Relaxed structures: ScRh3B4

In ScRh3B4, one Sc atom in 4 was replaced by Mg or Y. All runs used one cell of 32 atoms, in which the atoms and the lattice relaxed.

ScRh3B4 (P63/m), relaxed in HSE06:
{"group": "P6_3/m", "cell": {"a": 7.654, "c": 3.273}, "sites": [["B", "2b", 0, 0, 0], ["B", "6h", 0.0474, 0.5928, 0.75], ["Rh", "6h", 0.0812, 0.3318, 0.75], ["Sc", "2c", "1/3", "2/3", 0.25]]}

ScRh3B4 (P63/m), relaxed in HISS:
{"group": "P6_3/m", "cell": {"a": 7.649, "c": 3.248}, "sites": [["B", "2b", 0, 0, 0], ["B", "6h", 0.047, 0.4549, 0.25], ["Rh", "6h", 0.0825, 0.75, 0.25], ["Sc", "2d", "1/3", "2/3", 0.75]]}

Mg substituting for Sc in ScRh3B4 (P63/m), 1 in 4, relaxed in r2SCAN:
{"group": "P-6", "cell": {"a": 7.681, "c": 6.559}, "sites": [["B", "2g", 0, 0, 0.1248], ["B", "2g", 0, 0, 0.3749], ["B", "3j", 0.045, 0.4547, 0], ["B", "3k", 0.0426, 0.4557, 0.5], ["B", "6l", 0.4559, 0.4082, 0.2512], ["Mg", "1f", "2/3", "1/3", 0.5], ["Rh", "3j", 0.0813, 0.7501, 0], ["Rh", "3k", 0.0834, 0.752, 0.5], ["Rh", "6l", 0.3324, 0.0817, 0.2515], ["Sc", "1e", "2/3", "1/3", 0], ["Sc", "2h", "1/3", "2/3", 0.2505]]}

Mg substituting for Sc in ScRh3B4 (P63/m), 1 in 4, relaxed in PBEsol:
{"group": "P-6", "cell": {"a": 7.598, "c": 6.584}, "sites": [["B", "2g", 0, 0, 0.1248], ["B", "2g", 0, 0, 0.3749], ["B", "3j", 0.0453, 0.4547, 0], ["B", "3k", 0.0438, 0.4558, 0.5], ["B", "6l", 0.4557, 0.4081, 0.2507], ["Mg", "1f", "2/3", "1/3", 0.5], ["Rh", "3j", 0.0796, 0.7514, 0], ["Rh", "3k", 0.0816, 0.753, 0.5], ["Rh", "6l", 0.3293, 0.0798, 0.2514], ["Sc", "1e", "2/3", "1/3", 0], ["Sc", "2h", "1/3", "2/3", 0.2504]]}

Mg substituting for Sc in ScRh3B4 (P63/m), 1 in 4, relaxed in HSE06:
{"group": "P-6", "cell": {"a": 7.644, "c": 6.53}, "sites": [["B", "2g", 0, 0, 0.1251], ["B", "2g", 0, 0, 0.3751], ["B", "3j", 0.0431, 0.5879, 0], ["B", "3k", 0.0454, 0.5911, 0.5], ["B", "6l", 0.4556, 0.0482, 0.2488], ["Mg", "1e", "2/3", "1/3", 0], ["Rh", "3j", 0.0828, 0.3311, 0], ["Rh", "3k", 0.081, 0.331, 0.5], ["Rh", "6l", 0.3319, 0.2507, 0.2486], ["Sc", "1f", "2/3", "1/3", 0.5], ["Sc", "2h", "1/3", "2/3", 0.2496]]}

Mg substituting for Sc in ScRh3B4 (P63/m), 1 in 4, relaxed in HISS:
{"group": "P-6", "cell": {"a": 7.64, "c": 6.478}, "sites": [["B", "2g", 0, 0, 0.1249], ["B", "2g", 0, 0, 0.3749], ["B", "3j", 0.0449, 0.4547, 0], ["B", "3k", 0.0424, 0.4553, 0.5], ["B", "6l", 0.456, 0.4081, 0.2514], ["Mg", "1f", "2/3", "1/3", 0.5], ["Rh", "3j", 0.0822, 0.7505, 0], ["Rh", "3k", 0.0838, 0.752, 0.5], ["Rh", "6l", 0.3326, 0.0824, 0.2513], ["Sc", "1e", "2/3", "1/3", 0], ["Sc", "2h", "1/3", "2/3", 0.2505]]}

Y substituting for Sc in ScRh3B4 (P63/m), 1 in 4, relaxed in r2SCAN:
{"group": "P-6", "cell": {"a": 7.723, "c": 6.619}, "sites": [["B", "2g", 0, 0, 0.1252], ["B", "2g", 0, 0, 0.3751], ["B", "3j", 0.0473, 0.4557, 0], ["B", "3k", 0.053, 0.4543, 0.5], ["B", "6l", 0.4524, 0.4092, 0.2451], ["Rh", "3j", 0.0819, 0.7496, 0], ["Rh", "3k", 0.0805, 0.7463, 0.5], ["Rh", "6l", 0.3288, 0.0781, 0.2473], ["Sc", "1e", "2/3", "1/3", 0], ["Sc", "2h", "1/3", "2/3", 0.2493], ["Y", "1f", "2/3", "1/3", 0.5]]}

Y substituting for Sc in ScRh3B4 (P63/m), 1 in 4, relaxed in PBEsol:
{"group": "P-6", "cell": {"a": 7.633, "c": 6.644}, "sites": [["B", "2g", 0, 0, 0.1252], ["B", "2g", 0, 0, 0.3751], ["B", "3j", 0.4558, 0.4083, 0], ["B", "3k", 0.4548, 0.4017, 0.5], ["B", "6l", 0.0436, 0.4523, 0.2455], ["Rh", "3j", 0.3288, 0.0797, 0], ["Rh", "3k", 0.3306, 0.0786, 0.5], ["Rh", "6l", 0.0764, 0.7504, 0.2476], ["Sc", "1c", "1/3", "2/3", 0], ["Sc", "2i", "2/3", "1/3", 0.2492], ["Y", "1d", "1/3", "2/3", 0.5]]}

Y substituting for Sc in ScRh3B4 (P63/m), 1 in 4, relaxed in HSE06:
{"group": "P-6", "cell": {"a": 7.686, "c": 6.586}, "sites": [["B", "2g", 0, 0, 0.1252], ["B", "2g", 0, 0, 0.375], ["B", "3j", 0.0477, 0.4551, 0], ["B", "3k", 0.0529, 0.454, 0.5], ["B", "6l", 0.452, 0.4085, 0.2455], ["Rh", "3j", 0.0816, 0.7494, 0], ["Rh", "3k", 0.0805, 0.7468, 0.5], ["Rh", "6l", 0.3285, 0.0781, 0.2474], ["Sc", "1e", "2/3", "1/3", 0], ["Sc", "2h", "1/3", "2/3", 0.2493], ["Y", "1f", "2/3", "1/3", 0.5]]}

Y substituting for Sc in ScRh3B4 (P63/m), 1 in 4, relaxed in HISS:
{"group": "P-6", "cell": {"a": 7.684, "c": 6.532}, "sites": [["B", "2g", 0, 0, 0.1252], ["B", "2g", 0, 0, 0.375], ["B", "3j", 0.0474, 0.4553, 0], ["B", "3k", 0.0525, 0.4544, 0.5], ["B", "6l", 0.4525, 0.4094, 0.2455], ["Rh", "3j", 0.083, 0.7498, 0], ["Rh", "3k", 0.0819, 0.7474, 0.5], ["Rh", "6l", 0.3291, 0.0794, 0.2473], ["Sc", "1e", "2/3", "1/3", 0], ["Sc", "2h", "1/3", "2/3", 0.2493], ["Y", "1f", "2/3", "1/3", 0.5]]}
